Relaxed structures: NiAl(110) on Ti-ended Ti3AlC2(0001) (312 MAX structure)

The metal film is strained to fit the substrate, and the learned potential PET-MAD placed it. DFT then relaxed the substrate's upper half and the film's two nearest planes, with the rest of the film rigid.

The substrate's slab alone (22 Al, 44 C and 66 Ti atoms), relaxed in r2SCAN+rVV10:
132
Lattice="7.6598 -2.6534 0 3.0639 10.6137 0 0 0 35.8429" pbc="T T F"
Al 0 0 5.5
Al 3.064 0 5.5
Al 6.128 0 5.5
Al 1.532 2.653 5.5
Al 4.596 2.653 5.5
Al 7.66 2.653 5.5
Al 3.064 5.307 5.5
Al 6.128 5.307 5.5
Al 9.192 5.307 5.5
Al 4.596 7.96 5.5
Al 7.66 7.96 5.5
Ti 6.128 -1.769 7.735
Ti 1.532 0.884 7.735
Ti 4.596 0.884 7.735
Ti 7.66 0.884 7.735
Ti 3.064 3.538 7.735
Ti 6.128 3.538 7.735
Ti 9.192 3.538 7.735
Ti 4.596 6.191 7.735
Ti 7.66 6.191 7.735
Ti 3.064 8.845 7.735
Ti 6.128 8.845 7.735
C 4.596 -0.884 8.824
C 7.66 -0.884 8.824
C 3.064 1.769 8.824
C 6.128 1.769 8.824
C 1.532 4.423 8.824
C 4.596 4.423 8.824
C 7.66 4.422 8.824
C 3.064 7.076 8.824
C 6.128 7.076 8.824
C 9.192 7.076 8.824
C 4.596 9.729 8.824
Ti 0 0 10.103
Ti 3.064 0 10.103
Ti 6.128 0 10.103
Ti 1.532 2.653 10.103
Ti 4.596 2.653 10.103
Ti 7.66 2.653 10.103
Ti 3.064 5.307 10.103
Ti 6.128 5.307 10.103
Ti 9.192 5.307 10.103
Ti 4.596 7.96 10.103
Ti 7.66 7.96 10.103
C 6.128 -1.769 11.401
C 1.532 0.884 11.401
C 4.596 0.884 11.401
C 7.66 0.884 11.401
C 3.064 3.538 11.401
C 6.128 3.538 11.401
C 9.192 3.538 11.401
C 4.596 6.191 11.401
C 7.66 6.191 11.401
C 3.064 8.845 11.401
C 6.128 8.845 11.401
Ti 4.596 -0.884 12.473
Ti 7.66 -0.884 12.473
Ti 3.064 1.769 12.473
Ti 6.128 1.769 12.473
Ti 1.532 4.423 12.473
Ti 4.596 4.422 12.473
Ti 7.66 4.423 12.473
Ti 3.064 7.076 12.473
Ti 6.128 7.076 12.473
Ti 9.192 7.076 12.473
Ti 4.596 9.729 12.473
Al 0 0 14.757
Al 3.064 0 14.757
Al 6.128 0 14.757
Al 1.532 2.653 14.757
Al 4.596 2.653 14.757
Al 7.66 2.653 14.757
Al 3.064 5.307 14.757
Al 6.128 5.307 14.757
Al 9.192 5.307 14.757
Al 4.596 7.96 14.757
Al 7.66 7.96 14.757
Ti 4.596 -0.884 17.043
Ti 7.66 -0.884 17.043
Ti 3.064 1.769 17.043
Ti 6.128 1.769 17.043
Ti 1.532 4.423 17.043
Ti 4.596 4.423 17.043
Ti 7.66 4.423 17.043
Ti 3.064 7.076 17.043
Ti 6.128 7.076 17.043
Ti 9.191 7.076 17.043
Ti 4.596 9.73 17.043
C 6.128 -1.769 18.118
C 1.532 0.885 18.118
C 4.596 0.885 18.118
C 7.66 0.885 18.118
C 3.064 3.538 18.118
C 6.128 3.538 18.118
C 9.192 3.538 18.118
C 4.596 6.192 18.118
C 7.66 6.192 18.118
C 3.064 8.845 18.118
C 6.128 8.845 18.118
Ti 0 0 19.396
Ti 3.064 0 19.396
Ti 6.128 0 19.396
Ti 1.532 2.654 19.396
Ti 4.596 2.654 19.396
Ti 7.66 2.654 19.396
Ti 3.064 5.307 19.396
Ti 6.128 5.307 19.396
Ti 9.192 5.307 19.396
Ti 4.596 7.961 19.396
Ti 7.66 7.961 19.396
C 4.596 -0.884 20.725
C 7.66 -0.884 20.725
C 3.064 1.769 20.725
C 6.128 1.769 20.725
C 1.532 4.423 20.725
C 4.596 4.423 20.725
C 7.66 4.423 20.725
C 3.064 7.076 20.725
C 6.128 7.076 20.725
C 9.192 7.076 20.725
C 4.596 9.729 20.725
Ti 6.128 -1.769 21.748
Ti 1.532 0.884 21.748
Ti 4.596 0.884 21.748
Ti 7.66 0.884 21.748
Ti 3.064 3.538 21.748
Ti 6.128 3.538 21.748
Ti 9.192 3.538 21.748
Ti 4.596 6.191 21.748
Ti 7.66 6.191 21.748
Ti 3.064 8.845 21.748
Ti 6.128 8.845 21.748

The strained film alone (32 Al and 32 Ni atoms), relaxed in r2SCAN+rVV10:
64
Lattice="7.6598 -2.6534 0 3.0639 10.6137 0 0 0 35.8429" pbc="T T F"
Al 6.883 -1.164 23.897
Al 3.054 0.163 23.897
Al 7.649 1.489 23.897
Al 3.82 2.816 23.897
Al 8.415 4.143 23.897
Al 4.586 5.47 23.897
Al 9.181 6.796 23.897
Al 5.352 8.123 23.897
Ni 5.352 0.826 24.095
Ni 1.522 2.152 24.095
Ni 6.118 3.479 24.095
Ni 2.288 4.806 24.095
Ni 6.884 6.133 24.095
Ni 3.054 7.459 24.095
Ni 7.65 8.786 24.095
Ni 3.82 10.113 24.095
Al 4.968 -0.501 26.039
Al 1.138 0.826 26.039
Al 5.734 2.153 26.039
Al 1.904 3.479 26.039
Al 6.5 4.806 26.039
Al 2.67 6.133 26.039
Al 7.266 7.459 26.039
Al 3.436 8.786 26.039
Ni 7.266 0.162 26.06
Ni 3.436 1.489 26.06
Ni 8.032 2.816 26.06
Ni 4.202 4.143 26.06
Ni 8.798 5.469 26.06
Ni 4.968 6.796 26.06
Ni 9.564 8.123 26.06
Ni 5.734 9.45 26.06
Al 6.882 -1.164 28.088
Al 3.052 0.163 28.088
Ni 5.35 0.826 28.088
Al 7.648 1.489 28.088
Ni 1.52 2.153 28.088
Al 3.818 2.816 28.088
Ni 6.116 3.48 28.088
Al 8.414 4.143 28.088
Ni 2.286 4.806 28.088
Al 4.584 5.47 28.088
Ni 6.882 6.133 28.088
Al 9.18 6.796 28.088
Ni 3.052 7.46 28.088
Al 5.35 8.123 28.088
Ni 7.648 8.786 28.088
Ni 3.818 10.113 28.088
Al 4.967 -0.501 30.108
Ni 7.265 0.163 30.108
Al 1.137 0.826 30.108
Ni 3.435 1.49 30.108
Al 5.733 2.153 30.108
Ni 8.031 2.816 30.108
Al 1.903 3.48 30.108
Ni 4.201 4.143 30.108
Al 6.499 4.806 30.108
Ni 8.797 5.47 30.108
Al 2.669 6.133 30.108
Ni 4.967 6.796 30.108
Al 7.265 7.46 30.108
Ni 9.563 8.123 30.108
Al 3.435 8.786 30.108
Ni 5.733 9.45 30.108
